Relaxed structures from a DFT study of interstitial Co in B4C (Cm)

They can include metastable forms and reference structures, such as a clean host or a free molecule. Learned potentials proposed many of the starting structures, and made any amorphous part.

A periodic cell (B252C63Co, charge +2, net moment 3 μB), relaxed in r2SCAN:
316
Lattice="1.4589 0 13.2618 -10.6971 -8.391 -4.4211 10.6971 -8.391 4.4211" pbc="T T T"
B -8.309 -9.177 -3.097
B -8.321 -7.439 -3.07
B -5.336 -9.748 -2.139
B -5.376 -7.01 -2.149
B -4.467 -11.188 -1.626
B -8.889 -8.351 -1.619
B -4.503 -5.592 -1.632
B -6.254 -11.188 -1.496
B -6.298 -5.586 -1.517
C -5.241 -8.386 -1.318
B -2.232 -5.602 -0.861
B -2.196 -11.188 -0.837
B -6.58 -8.36 -0.825
C -3.539 -11.188 -0.337
C -7.93 -8.384 -0.345
C -3.56 -5.594 -0.338
B -0.039 -16.74 -0.01
C -2.643 -13.982 -0.027
B -4.371 -8.389 0.003
C -2.643 -8.395 -0.027
B -0.039 -5.635 -0.01
C -2.651 -2.798 -0.029
B 0.863 -15.318 0.514
B 0.871 -12.619 0.522
B -3.5 -12.548 0.525
B -3.502 -9.828 0.526
B 0.872 -9.758 0.521
B -7.876 -9.743 0.524
B 0.862 -7.057 0.515
B -7.881 -7.02 0.526
B -3.505 -6.955 0.523
B -3.514 -4.234 0.521
B 0.817 -4.209 0.479
B 0.817 -1.384 0.48
B -2.003 -14.874 1.341
B -1.994 -13.08 1.343
B 2.381 -12.087 1.342
B -6.367 -10.284 1.342
B 2.382 -10.289 1.342
B -1.995 -9.297 1.344
B -2.003 -7.503 1.341
B -6.37 -6.494 1.342
B 2.388 -4.808 1.324
B -2.008 -3.699 1.337
B -2.007 -1.896 1.336
B -0.583 -15.846 1.431
B -0.573 -12.095 1.431
B -0.572 -10.28 1.431
B -4.946 -9.3 1.432
B -4.948 -7.482 1.432
B -0.584 -6.529 1.43
B 2.375 -6.546 1.353
B -0.602 -4.71 1.427
Co 2.128 -2.797 1.38
B -0.602 -0.883 1.427
B 0.934 -15.329 2.278
B -3.431 -12.56 2.273
B 0.942 -12.604 2.271
B 5.323 -12.559 2.27
B -7.804 -9.762 2.272
B -3.433 -9.815 2.274
B 0.944 -9.771 2.27
B 5.322 -9.817 2.272
B -7.809 -7.014 2.272
B -3.431 -6.969 2.271
B 0.933 -7.046 2.279
B 5.322 -6.974 2.271
B -3.436 -4.221 2.272
B 0.882 -4.233 2.299
B 5.36 -4.237 2.281
B 0.882 -1.361 2.3
B -2.558 -13.982 2.79
B 1.82 -11.188 2.789
B -2.559 -8.394 2.791
B 6.194 -8.393 2.789
B 1.807 -5.634 2.803
B -2.561 -2.797 2.783
B 0.022 -11.187 2.9
B -4.354 -8.39 2.902
B 4.399 -8.397 2.904
B -0.005 -5.634 2.912
C 1.067 -13.971 3.104
C -3.302 -11.188 3.099
C 5.448 -11.188 3.098
C -7.679 -8.391 3.096
C 1.067 -8.405 3.104
C -3.304 -5.595 3.096
C 5.456 -5.599 3.103
C 1.081 -2.797 3.111
B -0.288 -2.797 3.547
B -0.274 -13.959 3.588
B -4.644 -11.188 3.574
B 4.105 -11.188 3.574
B -9.022 -8.381 3.571
B -0.274 -8.416 3.588
B 8.466 -8.383 3.56
B -4.647 -5.593 3.573
B 4.117 -5.624 3.596
C -1.615 -13.983 4.082
C -5.985 -11.188 4.079
C 2.767 -11.188 4.08
C -1.615 -8.393 4.082
C 7.137 -8.391 4.083
C -5.985 -5.595 4.08
C 2.767 -5.6 4.076
C -1.608 -2.797 4.077
B 1.944 -13.977 4.421
C 3.677 -13.981 4.394
B -2.431 -11.187 4.417
C -0.698 -11.189 4.392
B 6.314 -11.187 4.419
B -6.809 -8.391 4.416
C -5.077 -8.392 4.392
B 1.944 -8.397 4.421
C 3.677 -8.397 4.394
B -2.44 -5.596 4.419
C -0.709 -5.605 4.399
B 6.326 -5.594 4.425
B 1.954 -2.796 4.442
C 3.687 -2.797 4.399
B -1.56 -12.622 4.942
B 2.819 -12.545 4.944
B -5.934 -9.826 4.937
B -1.558 -9.754 4.941
B 2.817 -9.831 4.945
B 7.185 -9.751 4.941
B -5.936 -6.954 4.939
B -1.566 -7.036 4.945
B 2.818 -6.965 4.946
B 7.191 -7.03 4.944
B -1.56 -4.162 4.943
B 2.819 -4.241 4.944
B -0.049 -15.877 5.762
B 4.327 -13.084 5.763
B -0.047 -12.088 5.759
B -0.046 -10.288 5.759
B -4.422 -9.289 5.757
B 4.326 -9.292 5.763
B -7.381 -7.481 5.85
B -4.427 -7.49 5.761
B 4.328 -7.492 5.762
B -0.05 -6.499 5.763
B -0.05 -4.697 5.761
B 4.33 -3.7 5.763
B -0.051 -0.898 5.761
B 1.371 -14.889 5.852
B 1.375 -13.072 5.852
B -3.001 -12.096 5.85
B 5.745 -12.096 5.853
B -3 -10.279 5.85
B 5.746 -10.279 5.853
B -7.381 -9.303 5.851
B 1.374 -9.303 5.852
B 1.372 -7.486 5.852
B -3.006 -6.504 5.852
B 5.748 -6.502 5.853
B -3.005 -4.684 5.852
B 5.752 -4.684 5.853
B 1.371 -3.708 5.851
B 1.371 -1.884 5.852
B -1.482 -12.61 6.688
B 2.893 -12.561 6.692
B -5.859 -9.807 6.685
B -1.48 -9.765 6.687
B 2.891 -9.815 6.693
B 7.262 -9.763 6.692
B -5.861 -6.963 6.688
B -1.486 -7.017 6.692
B 2.89 -6.97 6.692
B 7.264 -7.015 6.693
B -1.484 -4.172 6.69
B 2.891 -4.222 6.692
B 3.766 -13.985 7.21
B -0.603 -11.188 7.206
B -4.987 -8.388 7.209
B 3.766 -8.392 7.209
B -0.61 -5.596 7.208
B 3.766 -2.797 7.208
B 1.97 -13.981 7.322
B -2.393 -11.187 7.313
B 6.34 -11.187 7.324
B -6.785 -8.38 7.314
B 1.97 -8.392 7.322
B 10.693 -8.35 7.334
B -2.408 -5.594 7.322
B 6.343 -5.593 7.322
B 1.969 -2.797 7.322
C -1.347 -13.982 7.514
C -5.692 -11.188 7.511
C 3.023 -11.188 7.517
C -1.346 -8.394 7.514
C 7.394 -8.389 7.517
C -5.73 -5.593 7.515
C 3.018 -5.593 7.516
C -1.354 -2.797 7.513
B 1.681 -11.188 7.993
B -2.69 -8.373 7.975
B 6.05 -8.392 7.993
B 1.675 -5.604 7.992
C 0.342 -11.188 8.497
C -4.028 -8.383 8.493
C 4.712 -8.39 8.501
C 0.337 -5.595 8.498
B -0.482 -13.985 8.836
C 1.249 -13.986 8.813
B -4.804 -11.187 8.815
C -3.093 -11.188 8.81
B 3.889 -11.187 8.839
C 5.621 -11.189 8.814
C -7.523 -8.36 8.8
B -0.481 -8.39 8.835
C 1.249 -8.392 8.813
B 8.256 -8.388 8.841
C 9.988 -8.382 8.819
B -4.862 -5.588 8.836
C -3.129 -5.593 8.815
B 3.888 -5.593 8.836
C 5.62 -5.595 8.813
B -0.489 -2.796 8.836
C 1.245 -2.798 8.813
B -3.941 -12.64 9.348
B -3.94 -9.736 9.348
B 0.387 -15.42 9.361
B 4.761 -12.624 9.363
B 0.393 -12.548 9.358
B 0.391 -9.828 9.359
B 4.763 -9.752 9.362
B 9.135 -9.823 9.365
B -3.988 -7.024 9.363
B 0.388 -6.957 9.36
B 4.759 -7.032 9.361
B 9.133 -6.949 9.365
B -3.987 -4.154 9.361
B 0.381 -4.237 9.359
B 4.764 -4.159 9.357
B 0.383 -1.357 9.358
B 1.896 -14.884 10.181
B 1.9 -13.083 10.179
B -2.453 -12.089 10.181
B 6.271 -12.088 10.182
B -2.453 -10.287 10.181
B 6.272 -10.289 10.181
B 1.899 -9.293 10.179
B 1.897 -7.493 10.18
B -2.479 -6.495 10.183
B 6.269 -6.496 10.182
B -2.481 -4.694 10.182
B 6.276 -4.696 10.178
B 1.889 -3.7 10.18
B 1.89 -1.895 10.179
B -1.058 -14.892 10.269
B -1.043 -13.078 10.27
B 3.319 -12.096 10.272
B 3.32 -10.279 10.272
B -5.329 -10.243 10.268
B -1.044 -9.297 10.269
B 7.691 -9.299 10.273
B -1.056 -7.484 10.269
B 7.692 -7.48 10.274
B -5.427 -6.486 10.272
B 3.316 -6.503 10.27
B 3.317 -4.681 10.272
B -1.062 -3.707 10.269
B -1.061 -1.886 10.269
B 0.457 -15.4 11.107
B 0.465 -12.559 11.108
B 4.836 -12.608 11.112
B 0.464 -9.816 11.109
B 4.837 -9.767 11.111
B 9.211 -9.813 11.112
B 0.458 -6.976 11.106
B 4.835 -7.021 11.11
B 9.213 -6.967 11.112
B 0.451 -4.225 11.109
B 4.839 -4.178 11.105
B 0.453 -1.368 11.108
B 1.336 -13.98 11.625
B 5.712 -11.188 11.629
B 1.336 -8.396 11.625
B 10.087 -8.39 11.629
B 5.71 -5.598 11.63
B 1.308 -2.797 11.613
B -0.46 -13.981 11.743
B 3.915 -11.187 11.744
B -0.461 -8.394 11.742
B 8.29 -8.39 11.743
B 3.911 -5.604 11.735
B -0.475 -2.796 11.741
C 0.597 -11.188 11.934
C 4.967 -8.391 11.937
C 0.575 -5.601 11.931
B 3.624 -2.797 12.258
B 3.622 -13.961 12.401
B 7.998 -11.188 12.408
B 3.621 -8.414 12.401
B 8.007 -5.612 12.396
C 2.284 -13.974 12.915
C 6.661 -11.188 12.919
C 2.284 -8.401 12.915
C 11.034 -8.389 12.92
C 6.668 -5.602 12.914
C 2.307 -2.796 12.896
C 3.192 -11.189 13.236
C 7.568 -8.393 13.235
C 3.174 -5.625 13.222
B 1.458 -11.187 13.259
B 5.835 -8.396 13.257
B 6.708 -9.831 13.783
B 6.71 -6.961 13.783
B 8.215 -9.292 14.604
B 8.219 -7.491 14.604
B 5.265 -13.068 14.691
B 5.264 -9.307 14.692
B 5.27 -7.499 14.694
B 5.367 -3.743 14.688
C 11.272 -8.384 16.352

A periodic cell (B96C24Co, charge +2, net moment 3 μB), relaxed in HSE06:
121
Lattice="-4.8622 0 8.8409 -8.7521 -5.594 -0.0004 8.7521 -5.594 0.0004" pbc="T T T"
B -4.375 -2.798 0
B 0.865 -9.735 0.518
B 0.868 -7.046 0.516
B 5.245 -6.956 0.528
B -3.459 -6.939 0.509
B -3.505 -4.231 0.527
B 0.817 -4.211 0.483
B 5.296 -4.247 0.508
B 0.82 -1.382 0.483
B -1.982 -9.284 1.342
B -1.982 -7.499 1.341
B -6.368 -6.377 1.329
B 2.384 -4.812 1.327
B -2.007 -3.697 1.347
B -2.007 -1.898 1.345
B -0.573 -10.259 1.431
B 3.812 -7.49 1.437
B -4.839 -7.439 1.428
B -0.573 -6.521 1.431
B 2.372 -6.544 1.358
B -0.601 -4.709 1.426
B -6.381 -4.645 1.356
B -4.94 -3.694 1.439
B 3.915 -3.745 1.43
Co 2.139 -2.797 1.388
B -0.6 -0.883 1.428
B 0.932 -9.743 2.28
B -7.874 -6.953 2.301
B -3.395 -6.951 2.284
B 0.932 -7.036 2.278
B 5.318 -6.968 2.279
B -3.433 -4.217 2.277
B 0.876 -4.232 2.301
B 5.358 -4.235 2.282
B -2.533 -8.39 2.797
B -6.944 -5.557 2.806
B 1.807 -5.628 2.806
B -2.56 -2.795 2.795
B -4.315 -8.391 2.924
B -8.755 -5.559 2.915
B -0.005 -5.628 2.914
B -4.353 -2.796 2.914
C 1.071 -8.389 3.111
C -3.294 -5.589 3.105
C 5.457 -5.596 3.107
C 1.075 -2.795 3.109
B -0.291 -2.796 3.549
B -0.266 -8.389 3.608
B -4.637 -5.571 3.593
B 4.114 -5.614 3.594
C -1.611 -8.39 4.093
C -5.987 -5.587 4.079
C 2.763 -5.598 4.079
C -1.611 -2.796 4.087
B -6.802 -8.391 4.438
C -5.072 -8.389 4.396
C -9.462 -5.583 4.404
B -2.429 -5.593 4.426
C -0.709 -5.601 4.405
B -6.803 -2.798 4.425
C -5.078 -2.795 4.403
B -2.43 -0.002 4.427
B 2.814 -6.957 4.949
B -5.936 -6.949 4.941
B -5.935 -4.23 4.948
B -1.557 -4.162 4.945
B 2.82 -4.237 4.939
B -1.554 -1.432 4.944
B -1.566 -9.751 4.954
B -1.563 -7.031 4.952
B -4.428 -9.292 5.759
B -7.381 -7.48 5.85
B -4.429 -7.491 5.758
B -8.803 -6.489 5.762
B -0.056 -6.497 5.77
B -8.808 -4.692 5.768
B -0.051 -4.7 5.761
B -4.432 -3.697 5.766
B -4.433 -1.897 5.764
B -3.005 -10.279 5.855
B 1.371 -7.482 5.856
B -3.004 -6.501 5.856
B -3.004 -4.683 5.856
B -7.38 -3.704 5.857
B 1.372 -3.706 5.852
B -3.003 -0.909 5.858
B -1.489 -9.761 6.697
B -5.864 -6.97 6.684
B -1.488 -7.019 6.695
B 2.886 -6.964 6.695
B -5.866 -4.221 6.694
B -1.484 -4.177 6.69
B 2.89 -4.217 6.682
B -1.482 -1.416 6.689
B -4.987 -8.39 7.201
B -9.368 -5.589 7.215
B -0.616 -5.596 7.215
B -5.008 -2.795 7.204
B -6.773 -8.391 7.316
B -11.162 -5.585 7.324
B -2.411 -5.603 7.323
B -6.793 -2.797 7.332
C -1.35 -8.39 7.521
C -5.733 -5.601 7.506
C 3.019 -5.584 7.507
C -1.319 -2.796 7.512
B -2.708 -2.796 7.811
B -2.7 -8.391 7.973
B -7.083 -5.577 7.963
B 1.669 -5.609 7.963
C -4.04 -8.391 8.49
C -8.412 -5.584 8.498
C 0.34 -5.602 8.498
C -4.011 -2.796 8.483
B -4.895 -11.152 8.833
B -9.187 -8.391 8.819
C -7.482 -8.389 8.81
C -11.899 -5.565 8.809
B -4.893 -5.631 8.831
C -3.147 -5.62 8.809
C -7.512 -2.796 8.824

A periodic cell (B96C24Co, charge +1, net moment 2 μB), relaxed in HSE06:
121
Lattice="-4.8622 0 8.8409 -8.7521 -5.594 -0.0004 8.7521 -5.594 0.0004" pbc="T T T"
B 0.862 -9.739 0.517
B 0.866 -7.042 0.515
B 5.243 -6.957 0.525
B -3.468 -6.944 0.509
B -3.506 -4.231 0.523
B 0.797 -4.202 0.495
B 5.286 -4.243 0.509
B 0.8 -1.391 0.495
B -1.985 -9.285 1.344
B -1.985 -7.498 1.342
B 2.37 -6.532 1.349
B -6.373 -6.397 1.324
B 2.378 -4.791 1.323
B -6.384 -4.657 1.347
B -2.011 -3.698 1.347
Co 2.087 -2.797 1.333
B -2.012 -1.897 1.345
B -0.576 -10.258 1.433
B -4.858 -7.46 1.416
B 3.805 -7.489 1.431
B -0.575 -6.522 1.433
B -0.607 -4.713 1.434
B -4.946 -3.697 1.433
B 3.895 -3.723 1.418
B -0.606 -0.88 1.437
B 0.934 -9.747 2.276
B -7.871 -6.965 2.308
B -3.409 -6.957 2.28
B 0.936 -7.033 2.274
B 5.312 -6.968 2.275
B -3.438 -4.218 2.274
B 0.879 -4.221 2.308
B 5.344 -4.229 2.279
B -2.535 -8.39 2.795
B -6.943 -5.564 2.798
B 1.808 -5.621 2.798
B -2.566 -2.795 2.792
B -4.311 -8.391 2.918
B -8.75 -5.565 2.914
B 0 -5.624 2.913
B -4.357 -2.797 2.907
C 1.075 -8.389 3.105
C -3.294 -5.59 3.101
C 5.457 -5.595 3.103
C 1.065 -2.796 3.138
B -0.263 -8.39 3.598
B -4.638 -5.58 3.584
B 4.113 -5.606 3.586
B -0.287 -2.797 3.585
C -1.606 -8.391 4.09
C -5.986 -5.588 4.075
C 2.765 -5.596 4.076
C -1.623 -2.796 4.083
B -6.801 -8.391 4.442
C -5.069 -8.388 4.394
B -11.18 -5.596 4.424
C -9.459 -5.583 4.402
B -2.427 -5.593 4.424
C -0.706 -5.601 4.402
B -6.804 -2.797 4.422
C -5.08 -2.795 4.397
B -1.562 -9.751 4.95
B -5.932 -6.95 4.941
B -1.558 -7.03 4.948
B 2.817 -6.957 4.946
B -5.933 -4.229 4.944
B -1.559 -4.159 4.947
B 2.822 -4.235 4.939
B -1.557 -1.435 4.946
B -4.423 -9.292 5.756
B -4.423 -7.491 5.755
B -8.803 -6.49 5.763
B -0.053 -6.497 5.766
B -8.806 -4.692 5.764
B -0.051 -4.699 5.763
B -4.426 -3.697 5.759
B -4.426 -1.898 5.758
B -3.001 -10.28 5.85
B -7.374 -7.48 5.856
B 1.374 -7.483 5.853
B -3 -6.5 5.85
B -3.001 -4.684 5.853
B -7.378 -3.702 5.854
B 1.378 -3.704 5.857
B -3.001 -0.908 5.855
B -1.488 -9.764 6.694
B -5.857 -6.969 6.685
B -1.487 -7.017 6.692
B 2.891 -6.966 6.69
B -5.86 -4.219 6.689
B -1.482 -4.169 6.691
B 2.896 -4.217 6.682
B -1.481 -1.423 6.689
B -4.979 -8.39 7.198
B -9.367 -5.591 7.21
B -0.615 -5.594 7.21
B -4.987 -2.795 7.194
B -6.76 -8.391 7.32
B -11.165 -5.591 7.32
B -2.413 -5.597 7.32
B -6.783 -2.797 7.327
C -1.35 -8.39 7.516
C -5.734 -5.599 7.505
C 3.019 -5.586 7.506
C -1.312 -2.795 7.501
B -2.698 -8.39 7.976
B -7.083 -5.581 7.964
B 1.67 -5.606 7.965
B -2.633 -2.796 8.066
C -4.037 -8.39 8.491
C -8.412 -5.585 8.496
C 0.34 -5.601 8.496
C -4.036 -2.796 8.48
B -4.897 -11.158 8.837
B -9.159 -8.392 8.799
C -7.467 -8.389 8.811
C -11.907 -5.568 8.808
B -4.895 -5.626 8.836
C -3.153 -5.617 8.809
B -9.239 -2.798 8.838
C -7.512 -2.796 8.82

A periodic cell (B96C24Co, net moment 1 μB), relaxed in HSE06:
121
Lattice="-4.8622 0 8.8409 -8.7521 -5.594 -0.0004 8.7521 -5.594 0.0004" pbc="T T T"
B 0.867 -9.751 0.512
B 0.869 -7.03 0.512
B 5.241 -6.958 0.518
B -3.464 -6.947 0.512
B -3.511 -4.231 0.519
B 0.797 -4.151 0.488
B 5.288 -4.241 0.512
B 0.797 -1.44 0.49
B -1.974 -9.289 1.341
B -1.972 -7.496 1.339
B 2.37 -6.51 1.339
B -6.375 -6.437 1.32
B 2.38 -4.754 1.318
B -6.381 -4.681 1.335
B -2.015 -3.699 1.341
B -2.013 -1.899 1.338
B -0.57 -10.267 1.427
B -4.838 -7.472 1.43
B 3.801 -7.483 1.425
B -0.57 -6.51 1.429
B -0.605 -4.703 1.434
B -4.953 -3.699 1.429
B 3.915 -3.713 1.431
Co 2.13 -2.799 1.412
B -0.606 -0.886 1.438
B -3.392 -9.821 2.283
B 0.939 -9.756 2.266
B -3.391 -6.96 2.284
B 0.938 -7.024 2.267
B 5.312 -6.968 2.269
B -3.442 -4.216 2.27
B 0.879 -4.208 2.3
B 0.879 -1.383 2.3
B -2.51 -8.39 2.795
B -6.948 -5.575 2.787
B 1.804 -5.611 2.788
B -2.569 -2.795 2.788
B -4.282 -8.39 2.921
B -8.75 -5.568 2.911
B 0.001 -5.617 2.91
B -4.362 -2.794 2.898
C 1.079 -8.39 3.086
C -3.292 -5.587 3.102
C 5.461 -5.599 3.103
C 1.068 -2.796 3.151
B -0.255 -8.391 3.587
B -4.641 -5.587 3.57
B 4.112 -5.598 3.571
B -0.286 -2.797 3.573
C -1.589 -8.39 4.097
C -5.987 -5.594 4.067
C 2.765 -5.591 4.067
C -1.624 -2.796 4.079
B -6.799 -8.39 4.448
C -5.062 -8.389 4.393
B 1.94 -8.391 4.41
C -9.462 -5.59 4.401
B -2.43 -5.586 4.428
C -0.709 -5.598 4.401
C -5.087 -2.797 4.384
B -2.43 -0.008 4.429
B -1.561 -9.756 4.949
B -5.929 -6.952 4.939
B -1.56 -7.026 4.949
B 2.811 -6.955 4.931
B -5.942 -4.232 4.933
B 2.823 -4.233 4.938
B -1.562 -4.152 4.954
B -1.563 -1.442 4.954
B -4.434 -1.902 5.748
B -4.421 -9.293 5.753
B -4.419 -7.492 5.752
B 1.363 -7.478 5.838
B -8.812 -6.504 5.77
B -0.06 -6.488 5.762
B -8.81 -4.703 5.757
B -0.058 -4.688 5.77
B -7.391 -3.704 5.841
B -4.436 -3.696 5.752
B -3 -10.282 5.851
B -7.37 -7.48 5.861
B -3.001 -6.495 5.851
B -3.003 -4.676 5.855
B 1.38 -3.702 5.863
B -3.006 -0.913 5.859
B -1.487 -9.769 6.692
B -5.851 -6.966 6.685
B -1.489 -7.011 6.691
B 2.879 -6.968 6.672
B -5.875 -4.216 6.674
B 2.9 -4.22 6.684
B -1.494 -4.148 6.709
B -1.496 -1.444 6.709
B -4.971 -8.39 7.197
B -9.369 -5.6 7.208
B -0.617 -5.586 7.209
B -5.011 -2.794 7.173
B -6.751 -8.39 7.323
B -11.164 -5.597 7.318
B -2.412 -5.588 7.318
B -6.795 -2.794 7.305
C -1.353 -8.39 7.51
C -5.732 -5.592 7.505
C 3.02 -5.593 7.504
C -1.364 -2.796 7.545
B -2.698 -8.39 7.977
B -7.079 -5.58 7.969
B 1.674 -5.607 7.969
B -2.627 -2.798 8.334
C -4.106 -2.796 8.433
C -4.035 -8.39 8.496
C -8.412 -5.586 8.495
C 0.342 -5.6 8.495
B -9.144 -8.391 8.791
C -7.454 -8.39 8.81
B -0.492 -8.392 8.835
C -11.903 -5.578 8.802
B -4.882 -5.602 8.835
C -3.148 -5.61 8.803
B 3.868 -5.586 8.836
C -7.518 -2.798 8.809

A periodic cell (B96C24Co, charge -1), relaxed in HSE06:
121
Lattice="-4.8622 0 8.8409 -8.7521 -5.594 -0.0004 8.7521 -5.594 0.0004" pbc="T T T"
B 0.862 -9.75 0.516
B -3.485 -6.955 0.513
B 0.863 -7.031 0.518
B 5.243 -6.956 0.518
B -3.509 -4.233 0.519
B 5.269 -4.234 0.513
B 0.825 -4.131 0.498
B 0.825 -1.461 0.499
B -1.983 -9.29 1.341
B -1.982 -7.493 1.339
B 2.368 -6.511 1.341
B -6.33 -6.423 1.328
B 2.423 -4.768 1.327
B -6.381 -4.681 1.337
B -2.009 -3.699 1.338
B -2.007 -1.898 1.335
B -0.575 -10.274 1.427
B 3.802 -7.486 1.427
B -4.881 -7.407 1.432
B -0.577 -6.502 1.429
B -0.591 -4.694 1.434
B 3.871 -3.779 1.434
B -4.952 -3.697 1.43
Co 2.129 -2.799 1.437
B -0.591 -0.895 1.437
B 0.934 -9.754 2.264
B -3.404 -6.965 2.282
B 0.932 -7.026 2.264
B 5.316 -6.966 2.267
B -3.437 -4.218 2.268
B 0.901 -4.197 2.292
B 5.347 -4.222 2.281
B 0.901 -1.394 2.292
B -2.524 -8.39 2.79
B -6.961 -5.573 2.789
B 1.791 -5.613 2.79
B -2.565 -2.795 2.787
B -4.317 -8.39 2.902
B -8.742 -5.574 2.911
B 0.009 -5.611 2.912
B -4.356 -2.794 2.897
C 1.074 -8.39 3.088
C -3.287 -5.588 3.102
C 5.467 -5.598 3.103
C 1.083 -2.795 3.159
B -4.65 -5.608 3.525
B 4.103 -5.576 3.523
B -0.264 -8.393 3.57
B -0.274 -2.798 3.554
C -1.595 -8.391 4.094
C -5.986 -5.593 4.062
C 2.767 -5.591 4.062
C -1.613 -2.796 4.075
C -5.067 -8.388 4.396
B 1.94 -8.392 4.407
C -9.462 -5.589 4.4
B -2.431 -5.586 4.43
C -0.71 -5.598 4.4
C -5.086 -2.798 4.381
B -2.432 -0.008 4.431
B -6.799 -8.39 4.457
B -1.562 -9.755 4.948
B -5.929 -6.95 4.941
B -1.561 -7.026 4.947
B 2.816 -6.954 4.925
B -5.938 -4.233 4.928
B 2.823 -4.235 4.94
B -1.56 -4.151 4.954
B -1.561 -1.443 4.953
B -4.433 -1.903 5.746
B -4.422 -9.293 5.756
B -4.42 -7.492 5.754
B 1.366 -7.477 5.833
B -8.814 -6.504 5.771
B -0.06 -6.488 5.76
B -8.811 -4.704 5.757
B -0.059 -4.688 5.771
B -7.389 -3.705 5.837
B -4.435 -3.697 5.75
B -2.999 -10.283 5.851
B -7.37 -7.479 5.867
B -3 -6.495 5.852
B -3.002 -4.676 5.855
B 1.381 -3.702 5.868
B -3.005 -0.913 5.858
B -1.487 -9.77 6.691
B -5.851 -6.965 6.688
B -1.489 -7.011 6.691
B 2.881 -6.967 6.669
B -5.874 -4.217 6.672
B 2.9 -4.221 6.687
B -1.497 -4.146 6.712
B -1.498 -1.446 6.711
B -4.972 -8.39 7.198
B -9.369 -5.601 7.207
B -0.617 -5.586 7.208
B -5.008 -2.795 7.169
B -6.753 -8.39 7.329
B -11.165 -5.595 7.32
B -2.413 -5.589 7.322
B -6.794 -2.794 7.301
C -1.357 -8.39 7.513
C -5.729 -5.59 7.508
C 3.024 -5.595 7.508
C -1.374 -2.796 7.546
B -2.701 -8.388 7.989
B -7.074 -5.584 7.979
B 1.68 -5.604 7.979
C -4.105 -2.795 8.422
B -2.619 -2.795 8.382
C -4.041 -8.389 8.497
C -8.409 -5.587 8.493
C 0.345 -5.6 8.493
B -9.175 -8.393 8.809
C -7.465 -8.391 8.813
B -0.49 -8.392 8.836
C -11.907 -5.578 8.801
B -4.867 -5.593 8.837
C -3.153 -5.61 8.803
B 3.884 -5.594 8.837
C -7.516 -2.797 8.807

A periodic cell (B96C24Co, charge +3, net moment 2 μB), relaxed in HSE06:
121
Lattice="-4.8622 0 8.8409 -8.7521 -5.594 -0.0004 8.7521 -5.594 0.0004" pbc="T T T"
B -4.376 -2.8 0.001
B 0.866 -9.73 0.519
B 0.867 -7.042 0.514
B 5.245 -6.956 0.528
B -3.461 -6.944 0.508
B -3.507 -4.234 0.528
B 0.796 -4.211 0.466
B 5.292 -4.249 0.51
B 0.8 -1.385 0.457
B -1.987 -9.289 1.346
B -1.984 -7.506 1.341
B -6.335 -6.376 1.326
B 2.371 -4.784 1.331
B -2.011 -3.699 1.346
Co 2.109 -2.785 1.349
B -2.008 -1.903 1.344
B -0.574 -10.257 1.438
B 3.813 -7.488 1.443
B -4.846 -7.445 1.429
B -0.578 -6.519 1.436
B 2.373 -6.534 1.361
B -0.608 -4.708 1.425
B -6.389 -4.639 1.36
B -4.935 -3.698 1.444
B 3.911 -3.736 1.436
B -0.599 -0.884 1.43
B 0.934 -9.739 2.287
B -7.883 -6.956 2.321
B -3.396 -6.954 2.291
B 0.934 -7.032 2.282
B 5.324 -6.967 2.285
B -3.429 -4.22 2.283
B 0.862 -4.232 2.31
B 5.354 -4.236 2.287
B -2.531 -8.394 2.802
B -6.945 -5.559 2.816
B 1.801 -5.62 2.817
B -2.556 -2.798 2.798
B -4.312 -8.392 2.934
B -0.012 -5.634 2.922
B -8.758 -5.545 2.925
B -4.35 -2.798 2.921
C 1.074 -8.386 3.113
C -3.295 -5.591 3.106
C 5.456 -5.597 3.109
C 1.118 -2.787 3.083
B -0.284 -2.804 3.474
B -0.263 -8.385 3.619
B -4.635 -5.572 3.603
B 4.114 -5.619 3.6
C -1.611 -8.391 4.097
C -5.988 -5.588 4.082
C 2.761 -5.599 4.081
C -1.581 -2.797 4.078
B -6.791 -8.393 4.431
C -5.065 -8.39 4.401
C -9.46 -5.582 4.408
B -2.43 -5.593 4.427
C -0.711 -5.603 4.408
B -6.8 -2.797 4.427
C -5.077 -2.795 4.407
B -2.429 -0.004 4.427
B -5.936 -6.949 4.943
B -5.936 -4.231 4.95
B -1.55 -4.162 4.939
B 2.822 -4.24 4.94
B -1.544 -1.434 4.937
B -1.568 -9.751 4.956
B -1.566 -7.031 4.954
B 2.813 -6.956 4.952
B -4.424 -9.294 5.761
B -7.383 -7.481 5.847
B -4.428 -7.489 5.761
B -8.799 -6.489 5.763
B -0.056 -6.498 5.774
B -8.807 -4.692 5.773
B -0.05 -4.702 5.761
B -4.432 -3.698 5.766
B 1.371 -3.715 5.845
B -4.432 -1.897 5.765
B -3.006 -10.282 5.857
B 1.37 -7.483 5.859
B -3.006 -6.499 5.857
B -3.002 -4.677 5.854
B -7.38 -3.705 5.859
B -2.999 -0.916 5.858
B -1.488 -9.761 6.701
B -5.864 -6.973 6.685
B -1.49 -7.019 6.698
B 2.884 -6.963 6.699
B -5.865 -4.226 6.695
B -1.482 -4.176 6.687
B 2.895 -4.219 6.683
B -1.479 -1.418 6.686
B -4.988 -8.392 7.203
B -9.369 -5.59 7.218
B -0.62 -5.596 7.218
B -5.011 -2.799 7.201
B -6.777 -8.393 7.314
B -11.162 -5.587 7.323
B -2.413 -5.599 7.322
B -6.793 -2.8 7.336
C -1.346 -8.389 7.522
C -5.739 -5.604 7.505
C 3.018 -5.585 7.509
C -1.308 -2.797 7.511
B -2.703 -2.787 7.757
B -2.699 -8.385 7.962
B -7.09 -5.58 7.963
B 1.664 -5.613 7.964
C -4.037 -8.391 8.492
C -8.417 -5.588 8.503
C 0.335 -5.603 8.501
C -3.991 -2.789 8.491
B -4.904 -11.134 8.835
B -9.184 -8.394 8.813
C -7.481 -8.393 8.811
C -11.897 -5.57 8.809
B -4.904 -5.636 8.827
C -3.157 -5.608 8.804
C -7.512 -2.798 8.826
